Relaxed point defects in ZnAlGaTeSe3 (P1)

Each is one defect in a periodic cell, named by the atoms that it adds and removes. Nearby atoms may have rearranged, and its site needn't be the most stable one. Unless it was free, the lattice is the bulk crystal's, which may come from another functional.

Se in place of one Al atom (Al6Ga7Se22Te7Zn7, charge +1), loosely relaxed in r2SCAN+rVV10:
49
Lattice="8.5528 2.7518 -5.5759 2.7101 -8.5919 -5.5629 -5.5796 -0.1944 -11.1059" pbc="T T T"
Zn 5.682 -6.035 -22.203
Ga 2.782 -5.966 -19.43
Se 1.375 -7.514 -18.219
Se 4.255 -4.598 -18.067
Zn 2.862 -3.116 -16.661
Se -0.203 -6.107 -16.606
Al 5.528 -6.078 -16.648
Se 4.178 -1.635 -15.207
Te 7.095 -4.698 -15.08
Te 1.589 0.946 -15.124
Te 1.535 -4.735 -14.988
Se -1.731 -7.353 -14.937
Ga 5.547 -3.057 -13.805
Ga -0.095 -3.055 -13.748
Se 4.035 -4.512 -12.552
Se 1.317 -7.35 -12.479
Se -1.56 -4.518 -12.497
Se 1.471 -1.663 -12.526
Se -4.193 -1.641 -12.504
Se 7.063 -1.647 -12.532
Se 4.169 1.079 -12.468
Zn -0.08 -5.877 -11.068
Zn 5.577 -5.88 -11.131
Al -2.939 -3.123 -11.092
Al 2.678 -3.149 -11.092
Al 8.366 -3.1 -11.136
Zn 0.073 -0.2 -11.098
Zn 5.716 -0.219 -11.05
Se 6.932 -4.375 -9.698
Se 1.225 -4.364 -9.629
Se 1.362 1.279 -9.629
Se 6.999 1.29 -9.597
Te 4.199 -7.406 -9.524
Te 4.255 -1.803 -9.499
Te -1.365 -1.743 -9.539
Ga 2.667 -5.737 -8.261
Ga 2.716 -0.144 -8.205
Ga 8.416 -0.117 -8.233
Ga -2.907 -0.204 -8.14
Se 4.202 -4.183 -7.104
Se 6.941 -1.597 -6.974
Se 4.273 1.248 -6.97
Se 1.254 -7.202 -6.94
Se 1.23 -1.571 -6.929
Al 5.561 -0.211 -5.562
Zn 2.744 -2.899 -5.538
Al -0.12 -0.201 -5.483
Se 4.137 -1.468 -4.086
Te 1.393 -4.5 -3.983

Se in place of one Al atom (Al6Ga7Se22Te7Zn7, charge +2, atomic moments summing to 0.6 μB), relaxed in r2SCAN+rVV10:
49
Lattice="8.5528 2.7518 -5.5759 2.7101 -8.5919 -5.5629 -5.5796 -0.1944 -11.1059" pbc="T T T"
Zn 5.674 -6.031 -22.227
Ga 2.773 -5.928 -19.435
Se 1.338 -7.46 -18.154
Se 4.292 -4.609 -18.077
Zn 2.879 -3.124 -16.679
Se -0.153 -6.095 -16.589
Al 5.533 -6.098 -16.622
Se 4.155 -1.637 -15.207
Te 1.591 0.964 -15.1
Se -1.657 -7.357 -14.98
Te 1.575 -4.789 -14.983
Te 7.081 -4.711 -15.045
Ga -0.088 -3.069 -13.756
Ga 5.519 -3.057 -13.809
Se 4.001 -4.516 -12.562
Se 1.296 -7.355 -12.458
Se -1.574 -4.521 -12.518
Se 1.47 -1.653 -12.534
Se 7.038 -1.662 -12.514
Se -4.177 -1.632 -12.498
Se 4.167 1.026 -12.421
Zn 5.574 -5.891 -11.153
Zn -0.138 -5.905 -11.081
Al 2.609 -3.196 -11.102
Al -2.949 -3.137 -11.097
Al 8.397 -3.091 -11.146
Zn 0.055 -0.232 -11.082
Zn 5.81 -0.188 -11.032
Se 1.148 -4.378 -9.65
Se 6.938 -4.366 -9.734
Se 1.363 1.24 -9.625
Te 4.203 -7.387 -9.519
Te -1.385 -1.766 -9.53
Se 6.992 1.298 -9.529
Te 4.196 -1.895 -9.417
Ga 2.68 -5.663 -8.317
Ga 8.457 -0.123 -8.229
Ga -2.902 -0.243 -8.096
Ga 2.661 -0.161 -8.136
Se 4.23 -3.98 -7.32
Se 1.308 -7.145 -6.962
Se 6.962 -1.6 -6.989
Se 4.269 1.226 -6.979
Se 1.177 -1.579 -6.888
Zn 2.781 -2.881 -5.583
Al 5.59 -0.211 -5.566
Al -0.145 -0.186 -5.442
Se 4.163 -1.463 -4.091
Te 1.431 -4.49 -4.009

Te in place of one Zn atom (Al7Ga7Se21Te8Zn6, charge +4), loosely relaxed in r2SCAN+rVV10:
49
Lattice="8.5528 2.7518 -5.5759 2.7101 -8.5919 -5.5629 -5.5796 -0.1944 -11.1059" pbc="T T T"
Ga 2.843 -5.974 -19.259
Se 1.298 -7.429 -18.09
Se 4.416 -4.604 -17.968
Al -0.109 -5.988 -16.78
Zn 2.879 -3.214 -16.632
Al 5.571 -6.175 -16.54
Se 4.186 -1.702 -15.185
Se -1.472 -7.341 -15.146
Te 1.4 -4.732 -15.069
Te 7.226 -4.4 -15.02
Te 1.703 0.707 -14.88
Ga -0.143 -3.046 -13.83
Ga 5.533 -2.934 -13.618
Se 9.194 -4.475 -13.095
Se -1.612 -4.529 -12.567
Se -4.142 -1.823 -12.562
Se 1.345 -1.548 -12.579
Se 1.375 -7.331 -12.5
Se 4.119 -4.502 -12.497
Se 7.064 -1.487 -12.495
Se 4.219 1.116 -12.416
Zn 0.061 -5.718 -11.21
Al 8.247 -3.081 -11.205
Al 2.778 -3.002 -11.178
Zn 5.607 -5.877 -11.034
Al -2.859 -3.227 -10.987
Zn 5.688 -0.184 -10.951
Zn 0.037 -0.1 -11.011
Se 1.237 -4.187 -9.757
Se 7.041 -4.436 -9.633
Se 7.032 1.319 -9.589
Te 4.172 -7.445 -9.508
Te -1.315 -1.769 -9.511
Te 4.323 -1.801 -9.478
Se 1.395 1.314 -9.501
Ga 2.536 -5.749 -8.485
Ga 8.283 -0.3 -8.341
Ga 2.783 -0.172 -8.167
Ga -2.815 -0.239 -8.086
Se 3.989 -4.482 -6.996
Se 1.254 -1.621 -6.972
Se 6.92 -1.685 -6.923
Se 4.307 1.283 -6.925
Al 5.523 -0.273 -5.571
Te 8.482 2.731 -5.636
Zn 2.727 -2.928 -5.547
Al -0.066 -0.245 -5.53
Se 4.049 -1.434 -4.085
Te 1.393 -4.609 -4.03

Te in place of one Zn atom (Al7Ga7Se21Te8Zn6, charge +2), relaxed in r2SCAN+rVV10:
49
Lattice="8.5528 2.7518 -5.5759 2.7101 -8.5919 -5.5629 -5.5796 -0.1944 -11.1059" pbc="T T T"
Ga 2.689 -5.941 -19.286
Se 4.271 -4.591 -18.067
Se 1.244 -7.448 -18.043
Al 5.524 -6.074 -16.63
Al -0.076 -5.991 -16.639
Zn 2.873 -3.128 -16.65
Se 4.167 -1.642 -15.188
Te 1.506 -4.684 -15.056
Te 7.099 -4.651 -15.106
Te 1.59 0.886 -15.01
Se -1.454 -7.126 -14.927
Ga -0.079 -3.055 -13.804
Ga 5.539 -3.06 -13.778
Se 9.473 -4.433 -12.748
Se -4.097 -1.953 -12.687
Se 1.413 -1.595 -12.554
Se 1.414 -7.337 -12.466
Se -1.496 -4.56 -12.527
Se 4.079 -4.514 -12.504
Se 7.04 -1.604 -12.547
Se 4.175 1.145 -12.501
Zn 0.002 -5.865 -11.084
Zn 5.567 -5.887 -11.088
Al -2.878 -3.263 -11.063
Al 2.727 -3.078 -11.131
Al 8.248 -3.075 -11.123
Zn 5.659 -0.191 -11.073
Zn 0.051 -0.169 -11.048
Se 1.252 -4.305 -9.663
Se 6.908 -4.4 -9.642
Se 1.371 1.302 -9.597
Se 6.997 1.282 -9.616
Te 4.193 -7.451 -9.488
Te -1.378 -1.759 -9.546
Te 4.298 -1.775 -9.526
Ga 2.639 -5.742 -8.324
Ga 8.309 -0.281 -8.347
Ga 2.753 -0.145 -8.228
Ga -2.818 -0.184 -8.093
Se 6.897 -1.66 -6.965
Se 1.275 -1.596 -6.952
Se 4.284 1.278 -6.957
Se 4.137 -4.422 -6.936
Te 2.778 -8.482 -5.62
Al 5.515 -0.253 -5.605
Zn 2.758 -2.92 -5.537
Al -0.073 -0.25 -5.493
Se 4.105 -1.434 -4.073
Te 1.392 -4.588 -4.027

Te in place of one Zn atom (Al7Ga7Se21Te8Zn6, charge +3, atomic moments summing to 0.6 μB), relaxed in r2SCAN+rVV10:
49
Lattice="8.5528 2.7518 -5.5759 2.7101 -8.5919 -5.5629 -5.5796 -0.1944 -11.1059" pbc="T T T"
Ga 2.756 -5.941 -19.271
Se 1.272 -7.437 -18.067
Se 4.343 -4.597 -18.021
Al -0.085 -5.989 -16.699
Al 5.549 -6.123 -16.583
Zn 2.882 -3.174 -16.64
Se 4.177 -1.675 -15.184
Te 1.457 -4.702 -15.057
Te 7.138 -4.535 -15.098
Se -1.452 -7.226 -15.019
Te 1.649 0.839 -14.983
Ga -0.1 -3.041 -13.81
Ga 5.535 -3.012 -13.695
Se 9.345 -4.464 -12.888
Se -4.118 -1.908 -12.634
Se 1.388 -1.568 -12.558
Se 1.409 -7.34 -12.487
Se -1.543 -4.548 -12.549
Se 4.087 -4.512 -12.497
Se 7.052 -1.558 -12.524
Se 4.192 1.127 -12.464
Al 8.251 -3.082 -11.154
Zn 5.582 -5.874 -11.061
Zn 0.047 -5.802 -11.146
Al 2.74 -3.047 -11.145
Al -2.866 -3.253 -11.024
Zn 5.671 -0.193 -11.019
Zn 0.047 -0.131 -11.031
Se 1.239 -4.26 -9.693
Se 6.958 -4.408 -9.628
Se 1.378 1.31 -9.551
Se 7.005 1.301 -9.606
Te 4.188 -7.449 -9.496
Te -1.347 -1.764 -9.533
Te 4.304 -1.786 -9.504
Ga 2.583 -5.766 -8.384
Ga 8.287 -0.29 -8.347
Ga 2.759 -0.158 -8.202
Ga -2.813 -0.214 -8.084
Se 4.064 -4.459 -6.958
Se 1.261 -1.609 -6.962
Se 6.91 -1.673 -6.943
Se 4.284 1.287 -6.949
Te 2.721 -8.515 -5.652
Al 5.517 -0.254 -5.602
Zn 2.744 -2.924 -5.545
Al -0.067 -0.25 -5.505
Se 4.086 -1.432 -4.084
Te 1.394 -4.594 -4.027

Te in place of one Zn atom (Al7Ga7Se21Te8Zn6, charge +1, atomic moments summing to 0.6 μB), relaxed in r2SCAN+rVV10:
49
Lattice="8.5528 2.7518 -5.5759 2.7101 -8.5919 -5.5629 -5.5796 -0.1944 -11.1059" pbc="T T T"
Ga 2.705 -6.018 -19.348
Se 4.237 -4.613 -18.085
Se 1.232 -7.444 -18.021
Zn 2.872 -3.124 -16.665
Al 5.499 -6.072 -16.65
Al -0.066 -5.988 -16.604
Se 4.166 -1.645 -15.19
Te 1.529 -4.656 -15.052
Te 7.081 -4.684 -15.104
Te 1.544 0.895 -15.062
Se -1.433 -7.047 -14.876
Ga 5.53 -3.073 -13.789
Ga -0.071 -3.048 -13.791
Se 9.531 -4.432 -12.722
Se -4.074 -1.978 -12.729
Se -1.483 -4.546 -12.487
Se 4.073 -4.521 -12.502
Se 1.426 -1.61 -12.525
Se 7.03 -1.633 -12.534
Se 4.171 1.15 -12.508
Se 1.411 -7.342 -12.449
Zn -0.012 -5.885 -11.061
Zn 5.573 -5.884 -11.096
Al -2.897 -3.241 -11.064
Al 2.712 -3.094 -11.126
Al 8.244 -3.117 -11.116
Zn 0.047 -0.177 -11.057
Zn 5.643 -0.198 -11.075
Se 1.245 -4.31 -9.662
Se 6.886 -4.408 -9.631
Se 1.363 1.292 -9.6
Se 6.997 1.263 -9.618
Te 4.183 -7.438 -9.501
Te 4.285 -1.786 -9.521
Te -1.4 -1.745 -9.539
Ga 2.634 -5.728 -8.315
Ga 8.291 -0.289 -8.306
Ga 2.74 -0.155 -8.225
Ga -2.841 -0.153 -8.102
Se 6.867 -1.665 -6.95
Se 4.262 1.253 -6.953
Se 4.145 -4.42 -6.924
Se 1.267 -1.61 -6.946
Te 3.081 -8.241 -5.822
Zn 2.751 -2.945 -5.524
Al -0.076 -0.259 -5.486
Al 5.516 -0.233 -5.549
Se 4.087 -1.471 -4.075
Te 1.355 -4.595 -4.025

Te in place of one Ga atom (Al7Ga6Se21Te8Zn7, charge +3), loosely relaxed in r2SCAN+rVV10:
49
Lattice="8.5528 2.7518 -5.5759 2.7101 -8.5919 -5.5629 -5.5796 -0.1944 -11.1059" pbc="T T T"
Ga 2.703 -5.925 -19.37
Se 1.2 -7.387 -18.101
Se 4.212 -4.523 -18.086
Al 5.524 -6.018 -16.74
Al -0.131 -6.108 -16.585
Zn 2.832 -3.097 -16.632
Zn 2.955 2.499 -16.566
Se 4.15 -1.625 -15.172
Se -1.557 -7.34 -15.119
Te 7.087 -4.674 -15.134
Te 1.476 0.946 -15.051
Te 1.675 -4.914 -14.989
Te -0.14 -3.073 -13.868
Ga 5.609 -2.998 -13.807
Se 4.165 -4.519 -12.557
Se 1.414 -7.429 -12.537
Se -4.283 -1.701 -12.496
Se 7.142 -1.626 -12.535
Se 4.167 1.116 -12.531
Se -1.517 -4.681 -12.369
Se 1.525 -1.701 -12.44
Zn 5.761 -5.763 -11.202
Al -3.006 -3.12 -11.064
Al 8.402 -3.097 -11.107
Zn -0.078 -0.185 -11.131
Zn 5.721 -0.182 -11.12
Zn 0.131 -6.025 -11.024
Al 2.848 -3.25 -11.038
Se 1.297 1.33 -9.756
Te 4.321 -7.475 -9.731
Se 1.481 -4.577 -9.596
Se 6.91 -4.298 -9.647
Te -1.331 -1.828 -9.567
Te 4.259 -1.691 -9.557
Se 6.996 1.286 -9.605
Ga 2.654 -0.082 -8.271
Ga -2.888 -0.214 -8.222
Ga 8.291 -0.194 -8.181
Ga 2.796 -5.854 -7.99
Se 1.231 -1.655 -7.084
Se 4.272 1.35 -7.136
Se 1.229 -7.306 -6.914
Se 4.253 -4.317 -6.821
Se 6.777 -1.609 -6.846
Al -0.114 -0.379 -5.579
Al 5.407 -0.046 -5.572
Zn 2.647 -2.836 -5.501
Se 3.604 -0.935 -4.058
Te 1.387 -4.484 -3.914

Te in place of one Ga atom (Al7Ga6Se21Te8Zn7, charge +1), loosely relaxed in r2SCAN+rVV10:
49
Lattice="8.5528 2.7518 -5.5759 2.7101 -8.5919 -5.5629 -5.5796 -0.1944 -11.1059" pbc="T T T"
Ga 2.69 -5.995 -19.363
Se 4.191 -4.593 -18.054
Se 1.276 -7.465 -18.029
Al -0.175 -6.117 -16.667
Al 5.534 -6.034 -16.667
Zn 2.967 2.519 -16.657
Zn 2.864 -3.068 -16.638
Se -1.57 -7.341 -15.168
Te 1.464 -4.728 -15.062
Te 7.104 -4.715 -15.057
Se 4.13 -1.638 -15.11
Te 1.535 0.962 -15.099
Ga 5.563 -3.068 -13.767
Te -0.249 -2.944 -13.651
Se 1.348 -7.348 -12.52
Se 4.086 -4.506 -12.484
Se -4.174 -1.707 -12.498
Se 7.088 -1.658 -12.515
Se 4.198 1.159 -12.509
Se -1.769 -4.858 -12.379
Se 1.767 -1.47 -12.371
Zn 5.586 -5.848 -11.077
Al -2.993 -3.218 -11.05
Al 8.359 -3.142 -11.116
Zn 5.696 -0.193 -11.087
Zn -0.009 -5.94 -11.019
Al 2.809 -3.125 -10.996
Zn 0.108 -0.188 -11.04
Se 1.286 -4.383 -9.629
Se 6.906 -4.357 -9.635
Te -1.347 -1.817 -9.576
Se 7.022 1.3 -9.639
Se 1.355 1.364 -9.615
Te 4.205 -7.452 -9.54
Te 4.346 -1.724 -9.445
Ga 8.426 -0.124 -8.277
Ga 2.65 -5.839 -8.239
Ga -2.873 -0.177 -8.234
Ga 2.731 -0.092 -8.228
Se 4.197 -4.423 -6.988
Se 1.219 -1.568 -7.029
Se 6.954 -1.574 -6.98
Se 4.259 1.354 -7.011
Se 1.191 -7.282 -6.946
Zn 2.686 -2.99 -5.679
Al 5.577 -0.111 -5.665
Al -0.095 -0.219 -5.536
Se 3.945 -1.313 -4.373
Te 1.402 -4.518 -4.004

Te in place of one Ga atom (Al7Ga6Se21Te8Zn7, charge +2, atomic moments summing to 0.7 μB), relaxed in r2SCAN+rVV10:
49
Lattice="8.5528 2.7518 -5.5759 2.7101 -8.5919 -5.5629 -5.5796 -0.1944 -11.1059" pbc="T T T"
Ga 2.703 -5.965 -19.387
Se 1.262 -7.442 -18.075
Se 4.215 -4.571 -18.075
Al -0.166 -6.124 -16.665
Al 5.518 -6.044 -16.692
Zn 2.867 -3.076 -16.657
Zn 2.966 2.515 -16.639
Se -1.576 -7.329 -15.162
Te 1.541 -4.795 -15.064
Te 7.075 -4.702 -15.08
Se 4.116 -1.634 -15.121
Te 1.536 0.954 -15.084
Ga 5.556 -3.041 -13.765
Te -0.206 -3.006 -13.746
Se 1.354 -7.369 -12.522
Se 4.094 -4.523 -12.505
Se -4.186 -1.702 -12.5
Se 7.104 -1.658 -12.521
Se 4.186 1.138 -12.509
Se 1.64 -1.578 -12.377
Se -1.669 -4.794 -12.322
Zn 5.617 -5.815 -11.087
Al 8.381 -3.134 -11.111
Zn 5.735 -0.178 -11.104
Zn 0.066 -5.968 -10.991
Al -3.006 -3.17 -11.02
Al 2.793 -3.21 -10.994
Zn 0.011 -0.184 -11.047
Se 1.323 1.35 -9.658
Te 4.219 -7.436 -9.575
Se 1.298 -4.413 -9.573
Se 6.905 -4.325 -9.637
Se 7.016 1.306 -9.626
Te -1.345 -1.82 -9.534
Te 4.289 -1.696 -9.52
Ga 8.408 -0.134 -8.267
Ga 2.687 -5.848 -8.179
Ga -2.899 -0.177 -8.233
Ga 2.702 -0.078 -8.234
Se 4.224 -4.397 -6.964
Se 1.234 -1.581 -7.024
Se 6.918 -1.586 -6.979
Se 4.251 1.361 -7.029
Se 1.198 -7.292 -6.939
Al 5.574 -0.092 -5.662
Zn 2.706 -2.97 -5.645
Al -0.096 -0.241 -5.535
Se 3.914 -1.235 -4.3
Te 1.417 -4.506 -3.984

Te in place of one Al atom (Al6Ga7Se21Te8Zn7, charge +3), loosely relaxed in r2SCAN+rVV10:
49
Lattice="8.5528 2.7518 -5.5759 2.7101 -8.5919 -5.5629 -5.5796 -0.1944 -11.1059" pbc="T T T"
Ga 2.773 -5.923 -19.431
Se 1.316 -7.487 -18.099
Se 4.295 -4.615 -18.073
Zn 2.914 -3.134 -16.654
Al 5.537 -6.101 -16.615
Te -0.198 -5.986 -16.618
Se 4.157 -1.611 -15.206
Te 1.582 0.965 -15.09
Se -1.61 -7.438 -15.006
Te 7.065 -4.716 -15.029
Te 1.692 -4.794 -14.855
Ga 5.504 -3.04 -13.82
Ga -0.064 -3.061 -13.732
Se 3.989 -4.502 -12.56
Se -1.579 -4.528 -12.549
Se 7.045 -1.682 -12.51
Se -4.163 -1.645 -12.523
Se 1.456 -1.603 -12.515
Se 1.289 -7.369 -12.44
Se 4.168 1.002 -12.41
Zn -0.193 -5.937 -11.108
Zn 5.609 -5.92 -11.141
Al 2.553 -3.203 -11.122
Al -2.942 -3.144 -11.113
Al 8.405 -3.106 -11.146
Zn 5.927 -0.094 -11.107
Zn 0.052 -0.252 -11
Se 1.078 -4.381 -9.696
Se 6.935 -4.369 -9.728
Se 1.374 1.242 -9.603
Te 4.22 -7.366 -9.494
Te -1.367 -1.823 -9.509
Se 7.002 1.299 -9.488
Te 4.136 -1.926 -9.387
Ga 2.628 -5.646 -8.401
Ga 8.48 -0.162 -8.231
Ga -2.855 -0.298 -8.071
Ga 2.636 -0.138 -8.083
Se 4.133 -3.81 -7.508
Se 1.332 -7.128 -6.973
Se 6.983 -1.634 -6.981
Se 4.293 1.217 -6.979
Se 1.127 -1.553 -6.88
Zn 2.73 -2.831 -5.598
Al 5.613 -0.234 -5.57
Zn 8.527 2.704 -5.605
Al -0.147 -0.163 -5.398
Se 4.185 -1.493 -4.11
Te 1.455 -4.506 -4.035

Te in place of one Al atom (Al6Ga7Se21Te8Zn7, charge +1), relaxed in r2SCAN+rVV10:
49
Lattice="8.5528 2.7518 -5.5759 2.7101 -8.5919 -5.5629 -5.5796 -0.1944 -11.1059" pbc="T T T"
Ga 2.824 -5.98 -19.448
Se 4.236 -4.604 -18.035
Te -0.24 -6.154 -16.643
Al 5.529 -6.079 -16.635
Zn 2.864 -3.092 -16.65
Zn 2.957 2.541 -16.642
Se 4.195 -1.627 -15.198
Te 7.106 -4.696 -15.082
Te 1.609 0.914 -15.137
Te 1.579 -4.69 -14.944
Se -1.833 -7.425 -14.836
Ga 5.567 -3.052 -13.8
Ga -0.096 -3.04 -13.743
Se -1.241 0.992 -12.727
Se 1.299 -7.357 -12.492
Se -1.57 -4.508 -12.513
Se 4.076 -4.507 -12.525
Se 1.493 -1.67 -12.53
Se -4.187 -1.634 -12.506
Se 7.084 -1.644 -12.527
Se 4.154 1.053 -12.447
Zn -0.098 -5.879 -11.096
Zn 5.601 -5.876 -11.104
Al -2.934 -3.117 -11.093
Al 2.695 -3.149 -11.091
Al 8.365 -3.106 -11.124
Zn 0.121 -0.217 -11.088
Zn 5.73 -0.211 -11.053
Se 1.197 -4.354 -9.665
Se 6.944 -4.377 -9.667
Se 1.354 1.295 -9.615
Se 7.005 1.296 -9.595
Te 4.192 -7.402 -9.523
Te 4.258 -1.768 -9.52
Te -1.37 -1.73 -9.54
Ga 2.625 -5.728 -8.299
Ga 2.721 -0.125 -8.208
Ga 8.42 -0.114 -8.233
Ga -2.935 -0.232 -8.117
Se 4.117 -4.124 -7.169
Se 6.943 -1.6 -6.982
Se 4.278 1.255 -6.962
Se 1.251 -7.197 -6.94
Se 1.227 -1.546 -6.933
Al 5.56 -0.219 -5.568
Zn 2.715 -2.881 -5.533
Al -0.127 -0.189 -5.486
Se 4.133 -1.472 -4.099
Te 1.394 -4.502 -3.981

Te in place of one Al atom (Al6Ga7Se21Te8Zn7, charge +2, atomic moments summing to 0.7 μB), relaxed in r2SCAN+rVV10:
49
Lattice="8.5528 2.7518 -5.5759 2.7101 -8.5919 -5.5629 -5.5796 -0.1944 -11.1059" pbc="T T T"
Ga 2.795 -5.937 -19.458
Se 1.391 -7.519 -18.2
Se 4.273 -4.613 -18.063
Zn 2.886 -3.108 -16.669
Zn 2.948 2.529 -16.651
Te -0.249 -6.074 -16.643
Al 5.534 -6.095 -16.618
Se 4.168 -1.624 -15.205
Te 7.092 -4.706 -15.053
Te 1.585 0.927 -15.105
Se -1.744 -7.446 -14.876
Te 1.608 -4.745 -14.939
Ga 5.537 -3.047 -13.811
Ga -0.092 -3.047 -13.743
Se 4.023 -4.501 -12.554
Se 1.295 -7.364 -12.466
Se -1.567 -4.518 -12.517
Se 7.06 -1.656 -12.52
Se -4.177 -1.631 -12.498
Se 1.467 -1.64 -12.528
Se 4.157 1.013 -12.408
Zn -0.124 -5.901 -11.084
Zn 5.59 -5.885 -11.145
Al 2.63 -3.171 -11.106
Al -2.939 -3.13 -11.097
Al 8.395 -3.094 -11.145
Zn 0.081 -0.23 -11.048
Zn 5.783 -0.221 -11.021
Se 1.165 -4.366 -9.66
Se 6.94 -4.363 -9.719
Se 1.354 1.276 -9.606
Se 7.001 1.292 -9.554
Te 4.21 -7.391 -9.527
Te -1.372 -1.77 -9.525
Te 4.2 -1.823 -9.477
Ga 2.664 -5.689 -8.336
Ga 2.681 -0.133 -8.154
Ga 8.453 -0.119 -8.233
Ga -2.902 -0.281 -8.071
Se 4.187 -3.987 -7.317
Se 1.306 -7.159 -6.953
Se 6.964 -1.605 -6.99
Se 4.284 1.244 -6.979
Se 1.189 -1.562 -6.917
Zn 2.745 -2.868 -5.576
Al 5.579 -0.222 -5.576
Al -0.136 -0.19 -5.455
Se 4.153 -1.473 -4.103
Te 1.428 -4.494 -4.004

Zn in place of one Se atom (Al7Ga7Se20Te7Zn8, charge +2), relaxed in r2SCAN+rVV10:
49
Lattice="8.5528 2.7518 -5.5759 2.7101 -8.5919 -5.5629 -5.5796 -0.1944 -11.1059" pbc="T T T"
Ga 2.796 -6.019 -19.503
Se 1.332 -7.434 -18.146
Se 4.255 -4.666 -18.014
Al 0.238 -5.694 -17.025
Al 5.558 -6.187 -16.589
Zn 2.895 -3.102 -16.596
Te 7.123 -4.737 -15.099
Se 4.199 -1.665 -15.143
Te 1.665 0.885 -15.106
Te 1.504 -4.769 -15.024
Zn -2.303 -6.533 -13.828
Ga -0.053 -3.058 -13.786
Ga 5.611 -3.106 -13.78
Ga -0.58 -8.331 -13.743
Se -4.166 -1.755 -12.625
Se 7.142 -1.648 -12.582
Se 1.349 -7.337 -12.477
Se 4.104 -4.532 -12.524
Se 1.417 -1.665 -12.476
Se 4.181 1.135 -12.506
Se -1.484 -4.506 -12.393
Al 8.363 -3.174 -11.208
Zn 5.717 -0.204 -11.152
Zn 5.608 -5.918 -11.149
Al 2.745 -3.141 -11.101
Zn 0.066 -5.924 -10.988
Al -2.98 -3.109 -11.019
Zn 0.032 -0.223 -11.017
Se 6.963 -4.398 -9.71
Se 7.093 1.187 -9.654
Te 4.236 -7.486 -9.578
Se 1.283 -4.328 -9.601
Te 4.344 -1.776 -9.577
Se 1.36 1.25 -9.568
Te -1.667 -1.467 -9.5
Ga 2.709 -5.819 -8.365
Ga 8.445 -0.271 -8.293
Ga 2.782 -0.198 -8.24
Se 1.21 -7.24 -7.068
Se 4.147 -4.35 -7.025
Se 6.971 -1.686 -6.982
Se 1.272 -1.64 -6.997
Se 4.326 1.213 -6.979
Zn 8.209 2.376 -5.966
Zn 2.806 -2.857 -5.563
Al -0.094 -0.252 -5.568
Al 5.593 -0.26 -5.584
Te 1.508 -4.626 -4.079
Se 4.151 -1.465 -4.079

Zn in place of one Se atom (Al7Ga7Se20Te7Zn8, charge +4), loosely relaxed in r2SCAN+rVV10:
49
Lattice="8.5528 2.7518 -5.5759 2.7101 -8.5919 -5.5629 -5.5796 -0.1944 -11.1059" pbc="T T T"
Ga 2.569 -5.908 -19.217
Se 1.123 -7.473 -18.074
Se 4.196 -4.576 -18.055
Zn 2.713 -3.177 -16.662
Al -0.236 -6.077 -16.639
Al 5.449 -5.996 -16.604
Se 4.286 -1.8 -15.227
Te 1.299 1.07 -15.194
Se -1.621 -7.338 -15.124
Te 7.142 -4.731 -15.093
Te 1.411 -4.735 -15.026
Ga -0.598 -3.451 -14.187
Zn 3.206 -0.056 -14.042
Ga 5.68 -3.163 -13.663
Se 4.091 -4.619 -12.551
Se 1.372 -7.353 -12.496
Se 9.673 -4.569 -12.513
Se -4.259 -1.672 -12.482
Se 7.161 -1.682 -12.515
Se -1.606 -4.619 -12.409
Se 4.304 1.208 -12.361
Zn 5.61 -5.97 -11.069
Zn 0.02 -5.918 -11.057
Al -2.927 -3.077 -11.133
Al 8.367 -3.178 -11.047
Zn 5.858 -0.284 -11.029
Al 3.147 -3.583 -10.688
Zn -0.336 0.203 -10.717
Se 1.258 -4.385 -9.576
Se 6.839 -4.388 -9.632
Se 6.988 1.29 -9.578
Te 4.164 -7.456 -9.498
Te -1.315 -1.834 -9.506
Te 4.292 -1.689 -9.509
Se 1.37 1.347 -9.55
Ga -2.83 -0.104 -8.257
Ga 2.607 -5.868 -8.151
Ga 2.653 -0.179 -8.158
Ga 8.373 -0.154 -8.234
Se 1.17 -1.638 -6.963
Se 6.896 -1.643 -6.975
Se 4.249 1.208 -6.977
Se 4.11 -4.397 -6.93
Zn 2.699 -8.558 -5.559
Zn 2.617 -2.987 -5.559
Al 5.434 -0.358 -5.618
Al -0.118 -0.246 -5.481
Se 3.93 -1.425 -4.072
Te 1.366 -4.559 -3.909

Zn in place of one Se atom (Al7Ga7Se20Te7Zn8, charge -2), loosely relaxed in r2SCAN+rVV10:
49
Lattice="8.5528 2.7518 -5.5759 2.7101 -8.5919 -5.5629 -5.5796 -0.1944 -11.1059" pbc="T T T"
Ga 2.665 -6.064 -19.279
Se 4.238 -4.654 -18.058
Se 1.117 -7.417 -18.039
Al 5.519 -6.096 -16.614
Al -0.219 -6.04 -16.637
Zn 2.863 -3.219 -16.573
Zn 2.886 2.458 -16.584
Se -1.627 -7.367 -15.165
Te 7.194 -4.647 -15.2
Se 4.239 -1.696 -15.178
Te 1.326 -4.686 -15.095
Se 4.095 -7.089 -14.978
Te 1.489 0.827 -14.993
Ga 5.639 -3.126 -13.8
Ga 0.012 -2.723 -13.73
Se -1.542 -4.441 -12.585
Se 1.29 -7.358 -12.541
Se 4.233 -4.563 -12.488
Se 9.717 -4.554 -12.514
Se -4.252 -1.703 -12.465
Se 7.126 -1.667 -12.53
Se 4.157 1.072 -12.469
Zn 1.497 -1.365 -12.438
Al 2.856 -2.977 -11.265
Zn -0.049 -5.739 -11.177
Zn 5.667 -5.931 -11.094
Al -2.894 -3.17 -11.102
Al 8.359 -3.161 -11.106
Zn 5.692 -0.258 -11.057
Zn 0.212 0.067 -11.139
Se 1.372 -4.327 -9.772
Se 7.058 1.267 -9.676
Te 4.17 -7.471 -9.563
Se 6.945 -4.418 -9.628
Te -1.336 -1.69 -9.636
Te 4.388 -1.791 -9.417
Ga 2.584 -5.815 -8.318
Ga 2.788 -0.096 -8.28
Ga -2.92 -0.22 -8.237
Ga 8.392 -0.162 -8.237
Se 1.225 -1.555 -7.072
Se 4.077 -4.439 -6.994
Se 4.361 1.269 -6.988
Se 6.991 -1.622 -6.904
Zn 2.667 -2.942 -5.662
Al 5.501 -0.272 -5.565
Al -0.104 -0.211 -5.597
Se 3.971 -1.488 -4.26
Te 1.381 -4.523 -3.99
